Relaxed structures from a DFT study of the aqueous equilibrium [Al(SO4)(H2O)5]⁺ ⇌ [Al(SO4)(OH)(H2O)4] + H⁺; ligand, in any protonation state: sulfate

They can include metastable forms and fragments. Learned potentials proposed many of the starting structures.

A dissolved species (1 Al, 10 H, 9 O and 1 S atoms, charge +1, singlet), relaxed in B3LYP-D4 in a continuum of water:
21
pbc="F F F"
Al 0.45 0.063 -0.036
O -0.622 -0.951 1.062
S -2.16 -1.077 1.082
O -2.682 0.288 1.326
O -2.552 -1.552 -0.265
O -2.515 -2.011 2.136
O -0.704 1.587 0.196
O 1.576 1.174 -1.12
O 1.694 -1.386 -0.284
O 1.505 0.556 1.497
O -0.485 -0.584 -1.582
H -0.933 2.151 -0.562
H -1.563 1.321 0.642
H 2.226 0.773 -1.723
H 1.271 2.003 -1.525
H 2.583 -1.36 0.107
H 1.755 -1.847 -1.138
H 1.106 0.478 2.38
H 2.034 1.372 1.486
H -0.625 0 -2.345
H -1.361 -1 -1.335

A dissolved species (1 Al, 10 H, 9 O and 1 S atoms, charge +1, singlet), relaxed in B3LYP-D4 in a continuum of water:
21
pbc="F F F"
Al -0.373 -0.036 0.223
O 1.313 0.66 0.476
S 2.463 0.812 -0.542
O 3.601 1.388 0.152
O 1.944 1.689 -1.618
O 2.736 -0.547 -1.066
O 0.321 -1.539 -0.767
O -0.225 -0.944 1.912
O -0.576 1.001 -1.371
O -1.2 1.41 1.188
O -2.103 -0.832 -0.009
H -0.801 -1.697 2.127
H -1.749 2.066 0.726
H -1.043 0.631 -2.139
H 1.291 -1.397 -0.979
H -2.914 -0.323 0.162
H 0.23 -2.429 -0.389
H 0.294 1.389 -1.685
H 0.658 -1.135 2.27
H -1.577 1.276 2.074
H -2.288 -1.443 -0.743

A dissolved species with 12 outer waters (1 Al, 34 H, 21 O and 1 S atoms, charge +1, singlet), relaxed in B3LYP-D4 in a continuum of water:
57
pbc="F F F"
Al 0.248 -0.185 -0.316
O 2.011 0.413 -0.064
S 3.1 0.813 -1.052
O 4.29 1.159 -0.272
O 2.589 1.979 -1.818
O 3.328 -0.333 -1.952
O 0.851 -1.42 -1.704
O 0.509 -1.524 0.991
O 0.027 1.165 -1.657
O -0.352 1.034 1.022
O -1.548 -0.745 -0.565
H -0.294 -1.933 1.428
H -0.74 1.907 0.74
H -0.655 1.153 -2.382
H 1.802 -1.269 -1.929
H -2.212 -0.014 -0.679
H 0.713 -2.401 -1.527
H 0.848 1.602 -1.978
H 1.199 -1.379 1.701
H -0.876 0.704 1.804
H -1.824 -1.518 -1.134
O 1.087 4.177 -0.862
H 1.569 4.704 -0.207
H 1.695 3.443 -1.098
O -1.982 1.143 -3.415
H -2.059 1.915 -3.996
H -2.618 1.287 -2.676
O 4.05 0.803 2.458
H 4.174 0.928 1.488
H 4.937 0.624 2.806
O 2.251 -1.135 2.947
H 2.948 -0.447 2.759
H 2.734 -1.94 3.192
O -2.17 -2.793 -2.143
H -3.09 -3.053 -2.3
H -1.842 -2.362 -2.976
O 0.448 -0.18 4.801
H 0.323 -0.848 5.492
H 1.131 -0.559 4.195
O -1.62 -2.479 2.253
H -2.335 -2.698 1.636
H -1.854 -1.594 2.62
O -1.651 0.1 3.151
H -2.357 0.638 3.54
H -0.934 0.029 3.84
O -3.105 1.418 -0.946
H -2.582 2.169 -0.583
H -4.006 1.518 -0.603
O -1.334 3.334 0.098
H -0.485 3.684 -0.281
H -1.623 3.986 0.754
O 0.194 -3.942 -1.338
H 0.195 -4.176 -0.397
H -0.746 -3.754 -1.559
O -0.875 -1.354 -4.019
H -1.323 -0.485 -3.931
H -0.154 -1.306 -3.359

A dissolved species (1 Al, 9 H, 9 O and 1 S atoms, singlet), relaxed in B3LYP-D4 in a continuum of water:
20
pbc="F F F"
Al 0.426 -0.524 0.019
O -1.217 0.333 -0.258
S -1.599 1.821 -0.261
O -1.235 2.353 1.074
O -3.026 1.916 -0.526
O -0.782 2.466 -1.316
O 0.759 0.685 1.529
O 1.937 -1.432 0.218
O -0.069 -1.666 -1.506
O -0.582 -1.688 1.26
O 1.219 0.732 -1.261
H 0.104 1.438 1.562
H 1.648 1.068 1.602
H 2.283 -1.514 1.115
H 0.228 -2.591 -1.489
H -0.997 -1.668 -1.792
H -1.551 -1.692 1.196
H -0.297 -2.614 1.343
H 0.636 1.523 -1.433
H 2.115 1.055 -1.077

A dissolved species (1 Al, 9 H, 9 O and 1 S atoms, singlet), relaxed in B3LYP-D4 in a continuum of water:
20
pbc="F F F"
Al 0.41 -0.552 -0.089
O -1.185 0.388 -0.383
S -1.522 1.881 -0.259
O -1.197 2.274 1.133
O -2.934 2.048 -0.568
O -0.643 2.593 -1.216
O 0.772 0.554 1.497
O 1.843 -1.579 0.101
O -0.063 -1.558 -1.705
O -0.709 -1.779 0.991
O 1.3 0.791 -1.205
H 0.862 0.096 2.348
H 0.083 1.269 1.61
H 2.501 -1.295 0.748
H 0.27 -2.467 -1.787
H -0.993 -1.569 -1.984
H -1.498 -1.425 1.434
H -0.25 -2.348 1.632
H 0.755 1.614 -1.341
H 2.198 1.063 -0.957

A dissolved species (1 Al, 9 H, 9 O and 1 S atoms, singlet), relaxed in B3LYP-D4 in a continuum of water:
20
pbc="F F F"
Al -0.256 -0.16 -0.593
O 0.418 0.858 0.833
S 0.898 0.449 2.233
O -0.258 -0.19 2.906
O 1.349 1.649 2.921
O 1.989 -0.535 2.032
O 1.183 -1.465 -0.31
O -0.933 -0.957 -2.026
O -1.668 1.205 -0.707
O 0.948 0.929 -1.715
O -1.32 -1.188 0.696
H -2.091 1.356 -1.569
H 1.826 -1.566 -1.03
H 0.687 1.089 -2.637
H -0.811 -1.913 -2.086
H -2.28 -1.215 0.553
H 1.694 -1.273 0.526
H 1.288 1.767 -1.361
H -1.509 2.077 -0.308
H -1.155 -0.919 1.642

A dissolved species (1 Al, 9 H, 9 O and 1 S atoms, singlet), relaxed in B3LYP-D4 in a continuum of water:
20
pbc="F F F"
Al -0.377 -0.091 -0.453
O 1.433 0.407 -0.4
S 2.456 0.325 0.74
O 3.733 0.813 0.242
O 1.925 1.165 1.844
O 2.513 -1.096 1.16
O -0.412 -0.738 -2.108
O 0.055 -1.795 0.446
O -2.276 -0.573 -0.269
O -0.862 1.722 -1.067
O -0.603 0.684 1.333
H -2.705 -0.881 -1.085
H -1.275 1.791 -1.944
H -0.016 -2.575 -0.128
H 0.452 -0.879 -2.515
H 0.272 0.973 1.727
H -1.346 2.32 -0.474
H -2.896 0.041 0.158
H 0.995 -1.772 0.785
H -1.062 0.159 2.009

A dissolved species with 12 outer waters (1 Al, 33 H, 21 O and 1 S atoms, singlet), relaxed in B3LYP-D4 in a continuum of water:
56
pbc="F F F"
Al 0.679 -0.203 0.634
O -0.655 1.1 0.207
S -0.561 2.624 0.083
O 0.075 3.127 1.321
O -1.917 3.135 -0.087
O 0.3 2.901 -1.088
O 1.05 0.779 2.276
O 1.883 -1.514 1.068
O 0.261 -1.043 -1.086
O -0.751 -1.21 1.442
O 2.042 0.882 -0.238
H 0.655 0.404 3.119
H 0.754 1.715 2.21
H 2.737 -1.167 1.36
H 0.942 -1.705 -1.363
H 0.151 -0.384 -1.841
H -1.468 -0.722 1.942
H -0.429 -1.908 2.061
H 1.705 1.674 -0.708
H 2.657 0.405 -0.888
O 3.586 -0.351 -1.949
H 3.204 -0.099 -2.826
H 3.318 -1.286 -1.82
O -2.661 0.821 -3.523
H -2.903 0.522 -2.61
H -2.974 0.118 -4.112
O -0.003 0.805 -2.955
H -0.942 0.807 -3.273
H 0.09 1.619 -2.414
O 2.36 -2.741 -1.214
H 2.28 -2.466 -0.255
H 2.342 -3.709 -1.242
O -2.56 0.013 2.955
H -3.232 -0.614 3.266
H -3.058 0.668 2.393
O -3.909 1.624 1.237
H -3.273 2.295 0.911
H -3.894 0.963 0.512
O 2.841 3.731 1.238
H 3.186 2.915 0.844
H 1.874 3.58 1.265
O -2.133 -2.569 -1.201
H -2.224 -3.106 -0.399
H -1.255 -2.139 -1.114
O 2.364 0.441 -4.278
H 2.279 -0.256 -4.946
H 1.453 0.563 -3.914
O -0.087 -0.301 4.421
H 0.123 -1.23 4.194
H -1.003 -0.169 4.105
O -3.04 0.041 -0.92
H -2.899 -0.932 -0.97
H -2.188 0.377 -0.567
O 0.723 -2.721 3.145
H 1.335 -2.415 2.419
H 0.771 -3.688 3.167
